Relaxed structures: K2HOCl

Films of K2HOCl were cut with (010) or (100) faces. Each has the bulk's composition, and bare surfaces. Indices refer to the conventional cell of the ordered crystal (P21/m). The in-plane lattice was held at the bulk's, and all atoms relaxed.

K2HOCl (P21/m), relaxed in HSE06:
{"group": "P2_1/m", "cell": {"a": 6.533, "b": 4.214, "c": 8.241, "beta": 107.4}, "sites": [["Cl", "2e", 0.3134, 0.25, 0.1966], ["H", "2e", 0.3489, 0.25, 0.7138], ["K", "2e", 0.2098, 0.75, 0.8911], ["K", "2e", 0.2136, 0.75, 0.4585], ["O", "2e", 0.195, 0.25, 0.6744]]}

K2HOCl (P21/m), relaxed in PBEsol:
{"group": "P2_1/m", "cell": {"a": 6.372, "b": 4.152, "c": 8.145, "beta": 107.62}, "sites": [["Cl", "2e", 0.3173, 0.25, 0.1975], ["H", "2e", 0.3586, 0.25, 0.7168], ["K", "2e", 0.2102, 0.75, 0.8913], ["K", "2e", 0.2161, 0.75, 0.4593], ["O", "2e", 0.198, 0.25, 0.6748]]}

K2HOCl (P21/m), relaxed in r2SCAN+D3(BJ):
{"group": "P2_1/m", "cell": {"a": 6.31, "b": 4.18, "c": 8.094, "beta": 107.51}, "sites": [["Cl", "2e", 0.3156, 0.25, 0.1963], ["H", "2e", 0.3585, 0.25, 0.7175], ["K", "2e", 0.2111, 0.75, 0.8911], ["K", "2e", 0.2207, 0.75, 0.4603], ["O", "2e", 0.1986, 0.25, 0.674]]}

The (010) surface of K2HOCl (P21/m), 8.3 Å film, relaxed in HSE06:
20
Lattice="8.2429 0.0105 0 -1.9448 6.2354 0 0 0 19.2272" pbc="T T F"
H 2.015 5.161 5.721
Cl 5.517 4.007 6.388
K 6.469 0.845 6.542
O 2.028 5.662 6.537
K 3.284 1.877 6.734
K -0.181 4.746 8.016
Cl 0.694 1.628 8.255
O 5.009 1.453 8.84
H 5.369 2.338 8.755
K 3.336 5.069 8.754
O 1.289 4.793 10.387
K 2.962 1.177 10.474
H 0.93 3.908 10.473
Cl 5.604 4.617 10.972
K 6.479 1.499 11.211
K 3.014 4.369 12.493
O 4.27 0.584 12.69
K -0.171 5.401 12.685
Cl 0.781 2.239 12.839
H 4.284 1.085 13.506

The (010) surface of K2HOCl (P21/m), 8.3 Å film, relaxed in PBEsol:
20
Lattice="8.1446 0.0001 0 -1.9293 6.0727 0 0 0 19.2272" pbc="T T F"
H 1.865 4.933 5.769
K 6.338 0.765 6.541
Cl 5.423 3.845 6.46
O 1.947 5.438 6.594
K 3.148 1.792 6.768
K -0.242 4.573 8.161
Cl 0.602 1.53 8.331
H 5.264 2.309 8.607
O 4.904 1.423 8.799
K 3.284 4.899 8.765
O 1.311 4.649 10.428
K 2.931 1.174 10.462
H 0.951 3.763 10.62
Cl 5.614 4.543 10.897
K 6.457 1.5 11.066
K 3.067 4.281 12.46
O 4.268 0.635 12.633
K -0.123 5.308 12.686
Cl 0.792 2.228 12.767
H 4.35 1.14 13.458

The (010) surface of K2HOCl (P21/m), 8.3 Å film, relaxed in r2SCAN:
20
Lattice="8.1662 0.0066 0 -1.9295 6.1051 0 0 0 19.2272" pbc="T T F"
H 1.784 5.035 5.77
Cl 5.416 3.948 6.374
K 6.295 0.846 6.501
O 1.898 5.515 6.593
K 3.113 1.881 6.775
K -0.286 4.644 8.166
Cl 0.544 1.574 8.379
H 5.272 2.343 8.708
K 3.311 4.956 8.734
O 4.886 1.465 8.798
O 1.35 4.646 10.429
K 2.925 1.155 10.494
H 0.965 3.768 10.519
Cl 5.693 4.538 10.848
K 6.522 1.468 11.061
K 3.124 4.231 12.452
O 4.339 0.597 12.634
K -0.059 5.265 12.726
Cl 0.821 2.164 12.854
H 4.453 1.077 13.458

The (010) surface of K2HOCl (P21/m), 8.3 Å film, relaxed in r2SCAN+D3(BJ):
20
Lattice="8.0955 0.013 0 -1.9079 6.0216 0 0 0 19.2272" pbc="T T F"
H 1.735 4.967 5.773
Cl 5.386 3.918 6.346
K 6.22 0.856 6.488
O 1.871 5.429 6.604
K 3.051 1.891 6.781
K -0.285 4.584 8.182
Cl 0.502 1.545 8.404
H 5.228 2.348 8.718
K 3.309 4.891 8.733
O 4.814 1.482 8.793
O 1.373 4.553 10.434
K 2.878 1.144 10.494
H 0.96 3.687 10.509
Cl 5.685 4.489 10.823
K 6.473 1.451 11.045
K 3.137 4.144 12.446
O 4.317 0.605 12.623
K -0.032 5.179 12.74
Cl 0.802 2.116 12.881
H 4.453 1.067 13.455

The (100) surface of K2HOCl (P21/m), 12.1 Å film, relaxed in HSE06:
20
Lattice="4.2143 0 0 0 8.2429 0 0 0 22.7416" pbc="T T F"
O 1.054 5.173 6.377
K 3.161 3.428 6.477
K 3.161 6.936 6.488
Cl 1.054 1.06 7.082
H 1.054 5.197 7.34
H 3.161 1.1 9.197
Cl 3.161 5.283 9.421
K 1.054 2.925 10.037
K 1.054 7.606 10.061
O 3.161 1.112 10.158
O 1.054 3.226 12.584
K 3.161 1.413 12.704
K 3.161 4.974 12.681
Cl 1.054 7.298 13.321
H 1.054 3.238 13.545
H 3.161 7.383 15.402
Cl 3.161 3.277 15.659
K 1.054 0.91 16.264
K 1.054 5.645 16.253
O 3.161 7.408 16.364

The (100) surface of K2HOCl (P21/m), 12.1 Å film, relaxed in PBEsol:
20
Lattice="4.1515 0 0 0 8.1446 0 0 0 22.7416" pbc="T T F"
O 1.038 5.117 6.523
K 3.114 3.392 6.622
K 3.114 6.859 6.614
Cl 1.038 1.05 7.217
H 1.038 5.146 7.5
H 3.114 1.081 9.193
Cl 3.114 5.215 9.447
K 1.038 2.887 10.057
K 1.038 7.513 10.088
O 3.114 1.097 10.169
O 1.038 3.189 12.572
K 3.114 1.399 12.685
K 3.114 4.918 12.654
Cl 1.038 7.215 13.295
H 1.038 3.205 13.548
H 3.114 7.285 15.242
Cl 3.114 3.236 15.524
K 1.038 0.894 16.12
K 1.038 5.572 16.128
O 3.114 7.313 16.219

The (100) surface of K2HOCl (P21/m), 12.1 Å film, relaxed in r2SCAN:
20
Lattice="4.2043 0 0 0 8.1662 0 0 0 22.7416" pbc="T T F"
O 1.051 5.128 6.485
K 3.153 3.399 6.605
K 3.153 6.875 6.587
Cl 1.051 1.049 7.189
H 1.051 5.161 7.451
H 3.153 1.082 9.209
Cl 3.153 5.232 9.446
K 1.051 2.893 10.038
K 1.051 7.537 10.078
O 3.153 1.105 10.173
O 1.051 3.192 12.569
K 3.153 1.404 12.704
K 3.153 4.926 12.664
Cl 1.051 7.231 13.296
H 1.051 3.216 13.533
H 3.153 7.302 15.291
Cl 3.153 3.248 15.553
K 1.051 0.898 16.137
K 1.051 5.589 16.155
O 3.153 7.336 16.256

The (100) surface of K2HOCl (P21/m), 12.1 Å film, relaxed in r2SCAN+D3(BJ):
20
Lattice="4.1778 0 0 0 8.0955 0 0 0 22.7416" pbc="T T F"
O 1.044 5.082 6.523
K 3.133 3.362 6.645
K 3.133 6.821 6.622
Cl 1.044 1.038 7.226
H 1.044 5.118 7.488
H 3.133 1.065 9.212
Cl 3.133 5.185 9.46
K 1.044 2.868 10.042
K 1.044 7.464 10.093
O 3.133 1.092 10.176
O 1.044 3.168 12.566
K 3.133 4.892 12.649
K 3.133 1.392 12.699
Cl 1.044 7.171 13.282
H 1.044 3.195 13.529
H 3.133 7.238 15.253
Cl 3.133 3.222 15.515
K 1.044 0.898 16.096
K 1.044 5.534 16.12
O 3.133 7.273 16.219
